Relaxed surfaces of RhBi2 (P-1)

Miller indices refer to the conventional cell with roughly a = 6.7 Å, b = 7.0 Å, c = 7.0 Å, alpha = 104.7°, beta = 100.5°, gamma = 105.8°. A slab's termination, or an adsorbate's site, needn't be the most stable one. Unless it was free, the lattice is the bulk crystal's, which may come from another functional.

A (100) slab with OH added as an adsorbate (16 Bi, 1 H, 1 O and 8 Rh atoms), relaxed in RPBE with the first 12 atoms held:
26
Lattice="7.0621 0 0 -1.8034 6.858 0 0 0 24.1501" pbc="T T F"
Bi 1.594 5.15 5.724
Bi 5.154 5.517 5.807
Bi 5.117 1.716 5.881
Bi 1.626 1.826 6.006
Rh -0.352 3.575 7.106
Rh 3.56 3.591 7.117
Rh 0.032 6.402 7.743
Rh 3.182 6.389 7.727
Bi -0.14 1.29 8.853
Bi 3.427 1.395 8.982
Bi 1.592 4.473 9.037
Bi 5.147 4.832 9.118
Bi -0.248 3.713 12.496
Bi 3.237 0.325 12.637
Bi 3.286 4.145 12.622
Bi 6.856 0.404 12.773
Rh 1.718 2.203 13.939
Rh 4.849 2.162 13.887
Rh 1.28 5.016 14.486
Rh 5.28 4.97 14.459
Bi 3.235 6.744 15.548
Bi 1.525 0.017 15.743
Bi -0.26 3.05 15.823
Bi 3.335 3.359 15.977
O 3.578 1.432 17.377
H 3.696 1.605 18.328

A (100) slab with O2H added as an adsorbate (16 Bi, 1 H, 2 O and 8 Rh atoms), relaxed in RPBE with the first 12 atoms held:
27
Lattice="7.0621 0 0 -1.8034 6.858 0 0 0 24.1501" pbc="T T F"
Bi 1.594 5.15 5.724
Bi 5.154 5.517 5.807
Bi 5.117 1.716 5.881
Bi 1.626 1.826 6.006
Rh -0.352 3.575 7.106
Rh 3.56 3.591 7.117
Rh 0.032 6.402 7.743
Rh 3.182 6.389 7.727
Bi -0.14 1.29 8.853
Bi 3.427 1.395 8.982
Bi 1.592 4.473 9.037
Bi 5.147 4.832 9.118
Bi -0.254 3.739 12.499
Bi 3.249 0.363 12.624
Bi 3.296 4.17 12.623
Bi 6.858 0.415 12.764
Rh 1.71 2.232 13.917
Rh 4.862 2.185 13.907
Rh 1.277 5.04 14.468
Rh 5.286 4.992 14.483
Bi 3.219 6.77 15.561
Bi 1.532 0.041 15.724
Bi -0.248 3.079 15.84
Bi 3.34 3.416 15.952
O 4.13 1.493 17.395
O 3.412 1.191 18.65
H 4.097 1.431 19.304

A (100) slab (16 Bi and 8 Rh atoms), relaxed in RPBE with the first 12 atoms held:
24
Lattice="7.0621 0 0 -1.8034 6.858 0 0 0 24.1501" pbc="T T F"
Bi 1.594 5.15 5.724
Bi 5.154 5.517 5.807
Bi 5.117 1.716 5.881
Bi 1.626 1.826 6.006
Rh -0.352 3.575 7.106
Rh 3.56 3.591 7.117
Rh 0.032 6.402 7.743
Rh 3.182 6.389 7.727
Bi -0.14 1.29 8.853
Bi 3.427 1.395 8.982
Bi 1.592 4.473 9.037
Bi 5.147 4.832 9.118
Bi -0.272 3.849 12.529
Bi 3.283 4.214 12.61
Bi 3.247 0.426 12.661
Bi 6.817 0.535 12.793
Rh 1.693 2.292 13.917
Rh 4.838 2.28 13.896
Rh 1.313 5.091 14.532
Rh 5.227 5.104 14.541
Bi 3.247 6.854 15.635
Bi 1.559 0.108 15.763
Bi -0.284 3.162 15.839
Bi 3.278 3.53 15.921
